Relaxed structures from a DFT study of these cases:
- TiCl4 adsorbed on amorphous TiO2 with 4.1 OH per nm²
- the reaction O-H* + TiCl4 → O-TiCl3* + HCl on amorphous TiO2 with 4.1 OH per nm²
- the reaction TiCl4 → TiCl3* + Cl* on amorphous TiO2 with 4.1 OH per nm²

They can include metastable forms and reference structures, such as a clean host or a free molecule. Learned potentials proposed many of the starting structures, and made any amorphous part.

A slab (Cl4H6O75Ti37), relaxed in r2SCAN+rVV10 with the first 47 atoms held:
122
Lattice="13 0 0 -6.5 11.2583 0 0 0 30" pbc="T T F"
O 7.145 3.862 6
O -3.152 5.491 6.403
O 4.19 3.112 6.476
O 3.922 0.177 6.751
Ti 8.773 4.061 6.781
O -2.293 8.465 6.923
O 9.6 2.466 7.042
Ti 5.65 3.967 7.069
Ti -2.344 6.75 7.476
Ti 3.905 1.723 7.724
O 5.365 5.664 7.66
Ti -2.189 10.043 7.885
O -0.652 6.258 7.987
Ti 9.406 1.253 8.396
O 8.118 4.448 8.43
O 4.618 8.38 8.356
O 4.009 11.092 8.418
O 5.609 2.754 8.466
O 7.615 0.843 8.588
O 2.293 1.978 8.579
O -0.467 9.516 8.633
O -3.709 9.711 8.83
Ti 5.281 6.845 9.042
O 4.681 0.531 9.054
O -3.212 6.684 9.059
O 7.301 7.459 9.077
O 1.489 4.777 9.332
O 6.505 10.214 9.358
Ti 4.756 9.804 9.48
Ti 6.247 1.338 9.596
Ti 8.244 5.801 9.605
Ti 0.102 5.889 9.558
Ti -5.104 9.102 9.731
O 9.808 2.031 9.945
O 3.756 6.204 9.909
Ti 1.299 1.832 10.098
Ti 0.307 9.35 10.187
O 2.165 9.78 10.227
O -0.526 1.768 10.281
O 6.402 5.481 10.282
O 0.693 7.411 10.531
Ti 2.87 4.807 10.566
O -1.097 5.112 10.661
O 4.293 3.589 10.766
O 5.373 8.192 10.752
O -0.17 11.157 10.923
O 1.778 0.325 10.963
O 6.784 2.579 11.114
Ti 10.988 1.42 11.2
O 8.902 5.039 11.153
O 4.385 10.734 11.246
O 1.8 3.088 11.336
O -1.349 8.969 11.313
O -4.467 8.756 11.449
Ti 5.796 4.267 11.459
Ti -2.445 4.945 11.828
Ti 2.695 10.069 11.933
O 1.937 5.515 12.103
O 8.834 0.663 12.234
O 10.697 3.054 12.161
O 4.639 5.61 12.299
Ti 1.506 7.306 12.302
O 3.136 8.138 12.333
Ti -2.875 8.57 12.253
Ti 5.094 7.522 12.374
O 0.965 9.331 12.421
O -2.446 6.776 12.477
Ti 2.224 0.138 12.74
Ti 7.488 1.77 12.662
Ti -0.722 10.37 12.704
O -2.676 10.523 12.769
O 6.835 7.002 12.926
O 11.88 1.173 13.134
Ti 1.895 3.442 13.218
O 5.6 9.117 13.249
O 6.21 3.991 13.415
O 6.264 0.738 13.473
O 2.349 1.71 13.555
O -5.491 10.455 13.7
O -2.117 4.802 13.768
Ti -1.46 3.021 13.889
O 0.534 6.978 13.891
Ti 7.372 8.428 13.867
O 0.288 3.591 13.982
O -3.734 8.218 13.992
Ti 5.477 10.817 13.981
O 8.309 2.659 14.087
Ti 4.708 5.132 14.145
H 0.442 6.041 14.13
O -0.896 9.29 14.165
O 3.593 10.373 14.207
O 3.176 4.201 14.263
Ti -2.917 6.464 14.375
O 4.496 6.925 14.437
O 8.56 5.568 14.924
H 7.121 0.218 15.035
Ti 7.392 4.257 15.04
O 10.689 2.517 15.368
O 7.948 0.255 15.547
Ti -0.332 8.243 15.548
O 6.73 8.155 15.53
O -1.765 7.005 15.551
Ti 8.975 1.917 15.748
O 5.899 5.2 15.661
O 1.612 8.68 15.777
Ti 2.866 10.056 15.85
O 5.826 11.079 15.753
Ti 5.315 7.198 16.185
H 6.411 10.474 16.23
O 7.986 3.201 16.478
O 4.004 8.634 16.578
H 10.927 0.554 16.71
O 9.955 0.48 16.761
O 3.598 6.169 16.804
O -0.784 9.275 16.921
Cl 0.58 6.327 17.032
Ti 2.48 7.639 17.369
H 3.719 5.486 17.474
H -0.187 9.616 17.607
Cl 6.199 6.859 18.228
Cl 1.935 9.764 18.369
Cl 2.722 6.928 19.472
